Relaxed surfaces of Ti2NbBi (P4/mmm)

Miller indices refer to the conventional cell with roughly a = 3.5 Å, c = 6.0 Å. A slab's termination, or an adsorbate's site, needn't be the most stable one. Unless it was free, the lattice is the bulk crystal's, which may come from another functional.

A (110) slab (6 Bi, 6 Nb and 12 Ti atoms), relaxed in PBEsol:
24
Lattice="4.932 0 0 0 6.0571 0 0 0 27.1101" pbc="T T F"
Bi 0 3.029 6.951
Nb 0 0 7.568
Ti 2.466 1.383 7.565
Ti 2.466 4.674 7.565
Ti 0 1.438 9.799
Ti 0 4.619 9.799
Nb 2.466 0 9.904
Bi 2.466 3.029 9.881
Nb 0 0 12.314
Ti 2.466 1.409 12.328
Bi 0 3.029 12.31
Ti 2.466 4.648 12.328
Nb 2.466 0 14.796
Ti 0 1.409 14.783
Bi 2.466 3.029 14.8
Ti 0 4.648 14.783
Nb 0 0 17.207
Bi 0 3.029 17.229
Ti 2.466 1.438 17.312
Ti 2.466 4.619 17.312
Nb 2.466 0 19.542
Ti 0 1.383 19.546
Ti 0 4.674 19.546
Bi 2.466 3.029 20.159

A (001) slab (6 Bi, 6 Nb and 12 Ti atoms), relaxed in PBEsol:
24
Lattice="4.932 0 0 0 4.932 0 0 0 32.9514" pbc="T T F"
Bi 2.466 0 7.409
Ti 0 0 8.914
Ti 2.466 2.466 8.914
Nb 2.466 0 10.424
Nb 0 2.466 10.386
Ti 0 0 11.792
Ti 2.466 2.466 11.792
Bi 2.466 0 13.436
Bi 0 2.466 13.429
Ti 0 0 15.07
Ti 2.466 2.466 15.07
Nb 2.466 0 16.478
Nb 0 2.466 16.474
Ti 0 0 17.881
Ti 2.466 2.466 17.881
Bi 2.466 0 19.523
Bi 0 2.466 19.515
Ti 0 0 21.16
Ti 2.466 2.466 21.16
Nb 0 2.466 22.528
Nb 2.466 0 22.565
Ti 0 0 24.037
Ti 2.466 2.466 24.037
Bi 0 2.466 25.542

A (101) slab (10 Bi, 10 Nb and 20 Ti atoms), relaxed in PBEsol:
40
Lattice="3.4875 0 0 0 13.9787 0 0 0 29.8916" pbc="T T F"
Nb 1.744 12.85 7.767
Ti 0 10.914 8.331
Bi 1.744 1.75 8.637
Ti 0 4.051 8.554
Bi 1.744 8.641 8.653
Ti 0 13.484 9.63
Ti 0 6.497 9.673
Nb 1.744 11.321 10.441
Nb 1.744 4.355 10.505
Ti 0 9.214 11.135
Ti 0 2.267 11.173
Bi 1.744 0.027 11.919
Bi 1.744 7.01 11.925
Ti 0 4.713 12.647
Ti 0 11.702 12.62
Nb 1.744 9.621 13.415
Nb 1.744 2.624 13.457
Ti 0 0.544 14.246
Ti 0 7.539 14.24
Bi 1.744 5.264 14.946
Bi 1.744 12.253 14.946
Ti 0 9.983 15.645
Ti 0 2.988 15.651
Nb 1.744 7.904 16.434
Nb 1.744 0.906 16.476
Ti 0 5.814 17.245
Ti 0 12.804 17.271
Bi 1.744 3.517 17.967
Bi 1.744 10.5 17.973
Ti 0 8.26 18.719
Ti 0 1.313 18.757
Nb 1.744 6.172 19.387
Nb 1.744 13.185 19.45
Ti 0 4.03 20.219
Ti 0 11.022 20.261
Bi 1.744 1.886 21.239
Ti 0 6.476 21.338
Bi 1.744 8.777 21.255
Ti 0 13.592 21.561
Nb 1.744 11.655 22.125

A (213) slab (18 Bi, 18 Nb and 36 Ti atoms), relaxed in PBEsol:
72
Lattice="7.8111 0 0 3.1142 15.2824 0 0 0 25.8885" pbc="T T F"
Bi 4.839 0.546 6.723
Ti 5.73 3.515 7.998
Ti 7.292 11.263 7.999
Nb 6.483 13.804 8.241
Bi 8.567 3.733 8.316
Nb 4.923 6.075 8.277
Bi 2.331 11.346 8.336
Ti 2.488 1.355 8.366
Ti 4.047 8.933 8.444
Ti 8.943 13.975 8.975
Ti 7.341 6.323 9.061
Nb 4.799 1.469 9.445
Nb 6.334 9.088 9.446
Ti 3.561 4.092 9.529
Ti 5.128 11.658 9.531
Bi 3.911 14.405 9.547
Bi 2.318 6.773 9.562
Ti 7.313 1.69 10.172
Ti 8.856 9.322 10.152
Nb 6.248 4.287 10.541
Nb 7.824 11.935 10.513
Ti 5.111 6.908 10.742
Ti 6.705 14.58 10.725
Bi 2.31 1.941 11.101
Bi 3.857 9.563 11.135
Ti 1.078 4.588 11.376
Ti 2.65 12.229 11.367
Nb 7.806 7.134 11.705
Nb 9.387 14.798 11.693
Ti 5.166 2.16 12.04
Ti 6.718 9.783 12.001
Bi 3.849 4.811 12.326
Bi 5.425 12.458 12.303
Ti 2.571 7.428 12.701
Ti 4.143 15.081 12.657
Nb 7.785 2.393 12.944
Nb 9.342 10.034 12.944
Ti 6.731 4.987 13.231
Ti 8.303 12.64 13.188
Bi 5.449 7.611 13.586
Bi 7.024 15.257 13.563
Ti 2.593 2.625 13.849
Ti 4.155 10.285 13.887
Nb 1.486 5.27 14.195
Nb 3.068 12.934 14.183
Ti 6.682 0.198 14.512
Ti 8.224 7.839 14.521
Bi 5.45 2.845 14.788
Bi 7.017 10.505 14.753
Ti 5.763 13.16 15.146
Ti 4.169 5.488 15.163
Nb 1.512 0.499 15.347
Nb 3.05 8.133 15.376
Ti 8.257 3.096 15.717
Ti 9.829 10.746 15.737
Bi 6.963 5.663 16.342
Bi 8.556 13.295 16.326
Ti 4.199 0.694 16.36
Nb 2.96 3.317 16.444
Ti 5.746 8.41 16.357
Nb 4.54 10.98 16.442
Ti 3.533 13.745 16.827
Ti 1.931 6.093 16.913
Ti 6.827 11.135 17.445
Ti 5.272 3.431 17.522
Bi 7.004 1.052 17.572
Nb 4.39 6.264 17.647
Bi 8.543 8.722 17.552
Nb 5.951 13.993 17.612
Ti 2.029 1.271 17.891
Ti 3.581 8.805 17.889
Bi 2.921 4.239 19.166

A (001) slab (3 Bi, 3 Nb and 6 Ti atoms), relaxed in PBEsol with the first 6 atoms held:
12
Lattice="3.4875 0 0 0 3.4875 0 0 0 31.3298" pbc="T T F"
Ti 0 0 11.826
Bi 1.744 1.744 13.447
Ti 0 0 15.069
Nb 1.744 1.744 16.476
Ti 0 0 17.883
Bi 1.744 1.744 19.504
Bi 1.744 1.744 7.312
Ti 0 0 9.012
Nb 1.744 1.744 10.411
Ti 0 0 21.144
Nb 1.744 1.744 22.572
Ti 0 0 23.921

A (103) slab (14 Bi, 14 Nb and 28 Ti atoms), relaxed in PBEsol:
56
Lattice="6.975 0 0 0 12.0893 0 0 0 27.0114" pbc="T T F"
Bi 1.744 0.25 7.307
Ti 3.591 2.274 8.12
Ti 6.871 2.274 8.12
Nb 1.744 4.364 8.456
Nb 5.231 4.415 8.483
Ti 0 6.548 8.761
Ti 3.487 6.548 8.761
Bi 1.744 9.076 8.84
Bi 5.231 9.061 8.821
Ti 3.552 11.414 9.514
Ti 6.91 11.414 9.514
Nb 1.744 1.535 10.073
Nb 5.231 1.531 10.092
Ti 3.488 3.754 10.479
Ti 6.974 3.754 10.479
Bi 1.744 6.075 10.954
Bi 5.231 6.082 10.964
Ti 0 8.385 11.241
Ti 3.488 8.385 11.241
Nb 1.744 10.584 11.601
Nb 5.231 10.575 11.628
Ti 3.493 0.704 12.047
Ti 6.969 0.704 12.047
Bi 1.744 3.053 12.72
Bi 5.231 3.07 12.741
Ti 0.006 5.41 13.276
Ti 3.481 5.41 13.276
Nb 1.744 7.583 13.502
Nb 5.231 7.575 13.509
Ti 3.494 9.747 13.735
Ti 6.968 9.747 13.735
Bi 5.231 0.015 14.291
Bi 1.744 12.087 14.27
Ti 0.006 2.364 14.964
Ti 3.482 2.364 14.964
Nb 1.744 4.583 15.383
Nb 5.231 4.573 15.411
Ti 0 6.773 15.771
Ti 3.487 6.773 15.771
Bi 1.744 9.075 16.047
Bi 5.231 9.083 16.058
Ti 0.001 11.403 16.532
Ti 3.487 11.403 16.532
Nb 1.744 1.537 16.919
Nb 5.231 1.533 16.938
Ti 0.065 3.744 17.498
Ti 3.423 3.744 17.498
Bi 1.744 6.096 18.19
Bi 5.231 6.082 18.171
Ti 0 8.609 18.25
Ti 3.488 8.609 18.25
Nb 1.744 10.743 18.529
Nb 5.231 10.793 18.555
Ti 0.104 0.794 18.891
Ti 3.384 0.794 18.891
Bi 5.231 2.818 19.705

A (203) slab (16 Bi, 16 Nb and 32 Ti atoms), relaxed in PBEsol:
64
Lattice="3.4875 0 0 0 32.0136 0 0 0 25.3376" pbc="T T F"
Nb 1.744 30.459 7.598
Bi 1.744 26.079 7.728
Ti 0 28.452 7.771
Bi 1.744 10.15 7.862
Ti 0 12.462 8.126
Ti 0 23.722 8.505
Ti 0 7.8 8.632
Nb 1.744 21.636 8.919
Bi 1.744 1.234 9.027
Nb 1.744 5.691 8.988
Bi 1.744 17.201 9.095
Ti 0 3.605 9.283
Ti 0 19.55 9.255
Ti 0 30.787 9.522
Ti 0 14.804 9.619
Nb 1.744 28.482 9.916
Nb 1.744 12.501 10.081
Ti 0 26.261 10.25
Ti 0 10.284 10.396
Bi 1.744 24.003 10.732
Bi 1.744 8.027 10.857
Ti 0 21.659 11.049
Ti 0 5.666 11.117
Nb 1.744 3.463 11.43
Nb 1.744 19.441 11.399
Ti 0 1.275 11.637
Ti 0 17.255 11.644
Bi 1.744 30.905 11.842
Bi 1.744 14.906 11.916
Ti 0 28.477 12.108
Ti 0 12.487 12.243
Nb 1.744 26.317 12.581
Nb 1.744 10.306 12.757
Ti 0 24.136 13.094
Ti 0 8.146 13.23
Bi 1.744 21.717 13.422
Bi 1.744 5.718 13.496
Ti 0 3.334 13.701
Ti 0 19.368 13.693
Nb 1.744 1.147 13.908
Nb 1.744 17.182 13.938
Ti 0 30.957 14.22
Ti 0 14.964 14.288
Bi 1.744 28.596 14.48
Bi 1.744 12.62 14.606
Ti 0 26.339 14.942
Ti 0 10.362 15.088
Nb 1.744 24.122 15.256
Nb 1.744 8.141 15.421
Ti 0 21.819 15.718
Ti 0 5.836 15.816
Ti 0 1.004 16.055
Ti 0 17.073 16.083
Bi 1.744 19.422 16.242
Bi 1.744 3.376 16.31
Nb 1.744 30.932 16.349
Nb 1.744 14.987 16.418
Ti 0 28.822 16.705
Ti 0 12.901 16.833
Ti 0 24.161 17.212
Bi 1.744 26.473 17.476
Ti 0 8.171 17.567
Bi 1.744 10.544 17.609
Nb 1.744 6.163 17.739

A (213) slab (9 Bi, 9 Nb and 18 Ti atoms), relaxed in PBEsol with the first 14 atoms held:
36
Lattice="7.7982 0 0 -1.5596 7.6538 0 0 0 25.5144" pbc="T T F"
Bi 0.78 0.94 10.719
Ti 4.679 6.834 11.093
Nb 2.339 5.244 11.336
Ti 0 3.654 11.579
Bi 5.459 1.894 11.953
Ti 3.119 0.134 12.327
Nb -0.78 6.197 12.57
Ti 4.679 4.607 12.813
Bi 2.339 2.847 13.187
Ti 0 1.087 13.561
Nb 3.899 7.151 13.804
Ti 1.56 5.561 14.047
Bi 7.018 3.801 14.422
Ti 4.679 2.041 14.796
Ti 6.204 3.988 7.643
Nb 3.978 2.69 7.904
Ti 1.357 1.242 8.035
Bi 5.557 6.732 7.966
Ti 3.249 5.006 8.709
Nb 0.745 3.441 9.038
Ti 6.248 1.731 9.147
Bi 2.279 7.638 9.207
Ti 0.017 5.871 9.781
Nb 5.466 4.317 10.17
Ti 3.129 2.662 10.356
Nb 2.319 0.42 15.009
Ti 6.217 6.514 15.353
Bi 3.953 4.752 15.933
Ti 1.544 2.991 15.985
Nb 7.051 1.292 16.11
Ti 2.985 7.392 16.532
Ti 6.451 3.565 17.164
Bi 0.675 5.695 17.171
Nb 3.874 2.122 17.293
Ti 1.483 0.801 17.558
Bi 6.138 1.09 18.813

A (101) slab (5 Bi, 5 Nb and 10 Ti atoms), relaxed in PBEsol with the first 8 atoms held:
20
Lattice="3.4875 0 0 0 6.9894 0 0 0 29.0825" pbc="T T F"
Ti 0 4.728 11.816
Nb 1.744 2.639 12.626
Ti 0 0.55 13.435
Bi 1.744 5.264 14.137
Ti 0 2.988 14.839
Nb 1.744 0.899 15.648
Ti 0 5.799 16.457
Bi 1.744 3.523 17.159
Bi 1.744 1.779 7.835
Ti 0 4.08 7.753
Ti 0 6.585 8.835
Nb 1.744 4.39 9.68
Ti 0 2.259 10.323
Bi 1.744 0.051 11.102
Ti 0 1.287 17.905
Nb 1.744 6.198 18.628
Ti 0 4.076 19.444
Bi 1.744 1.866 20.425
Ti 0 6.605 20.755
Nb 1.744 4.697 21.321

A (102) slab (7 Bi, 7 Nb and 14 Ti atoms), relaxed in PBEsol:
28
Lattice="3.4875 0 0 0 9.2379 0 0 0 28.6621" pbc="T T F"
Bi 1.744 3.311 7.201
Ti 0 0.782 7.557
Nb 1.744 7.847 7.622
Ti 0 5.692 7.651
Ti 0 3.014 9.707
Nb 1.744 5.252 9.744
Ti 0 7.537 9.71
Bi 1.744 0.691 9.789
Ti 0 4.856 11.934
Nb 1.744 2.657 12.031
Ti 0 0.414 12.15
Bi 1.744 7.25 12.057
Ti 0 2.266 14.247
Nb 1.744 0.022 14.331
Bi 1.744 4.641 14.331
Ti 0 7.015 14.415
Ti 0 8.867 16.512
Bi 1.744 2.031 16.605
Nb 1.744 6.625 16.631
Ti 0 4.426 16.728
Nb 1.744 4.029 18.918
Bi 1.744 8.59 18.873
Ti 0 1.744 18.952
Ti 0 6.267 18.955
Nb 1.744 1.435 21.04
Ti 0 3.589 21.011
Ti 0 8.499 21.105
Bi 1.744 5.97 21.461

A (112) slab (7 Bi, 7 Nb and 14 Ti atoms), relaxed in PBEsol:
28
Lattice="4.932 0 0 0 7.8111 0 0 0 28.0304" pbc="T T F"
Ti 0 3.513 7.677
Bi 0 0.752 8.086
Nb 2.466 4.52 8.511
Ti 2.466 2.045 9.232
Ti 0 5.749 9.263
Bi 2.466 7.07 10.102
Nb 0 3.091 10.268
Ti 2.466 4.258 11.119
Ti 0 0.438 11.161
Nb 2.466 1.557 12.081
Bi 0 5.495 12.127
Ti 0 2.664 12.977
Ti 2.466 6.768 13.122
Nb 0 0.026 14.015
Bi 2.466 3.931 14.015
Ti 2.466 1.095 14.908
Ti 0 5.199 15.054
Bi 0 2.368 15.903
Nb 2.466 6.306 15.949
Ti 2.466 3.605 16.912
Ti 0 7.425 16.869
Nb 0 4.771 17.762
Bi 2.466 0.792 17.928
Ti 0 2.114 18.768
Ti 2.466 5.818 18.798
Nb 2.466 3.343 19.519
Bi 0 7.111 19.945
Ti 0 4.349 20.353

A (203) slab (8 Bi, 8 Nb and 16 Ti atoms), relaxed in PBEsol with the first 13 atoms held:
32
Lattice="3.4875 0 0 0 16.0068 0 0 0 24.9375" pbc="T T F"
Ti 0 12.513 10.549
Nb 1.744 10.308 10.949
Ti 0 8.103 11.349
Bi 1.744 5.736 11.609
Ti 0 3.369 11.869
Nb 1.744 1.165 12.269
Ti 0 14.967 12.669
Bi 1.744 12.6 12.929
Ti 0 10.233 13.188
Nb 1.744 8.029 13.588
Ti 0 5.824 13.988
Bi 1.744 3.457 14.248
Ti 0 1.09 14.508
Bi 1.744 1.047 7.394
Ti 0 3.352 7.732
Ti 0 14.651 8.099
Nb 1.744 12.523 8.444
Bi 1.744 8.033 8.765
Ti 0 10.394 8.812
Ti 0 5.66 9.286
Nb 1.744 3.383 9.694
Ti 0 1.166 9.941
Bi 1.744 14.892 10.314
Nb 1.744 14.949 14.876
Ti 0 12.688 15.272
Ti 0 7.917 15.743
Bi 1.744 10.279 15.812
Nb 1.744 5.819 16.083
Ti 0 3.723 16.466
Ti 0 14.995 17.039
Bi 1.744 1.328 17.097
Nb 1.744 12.993 17.213
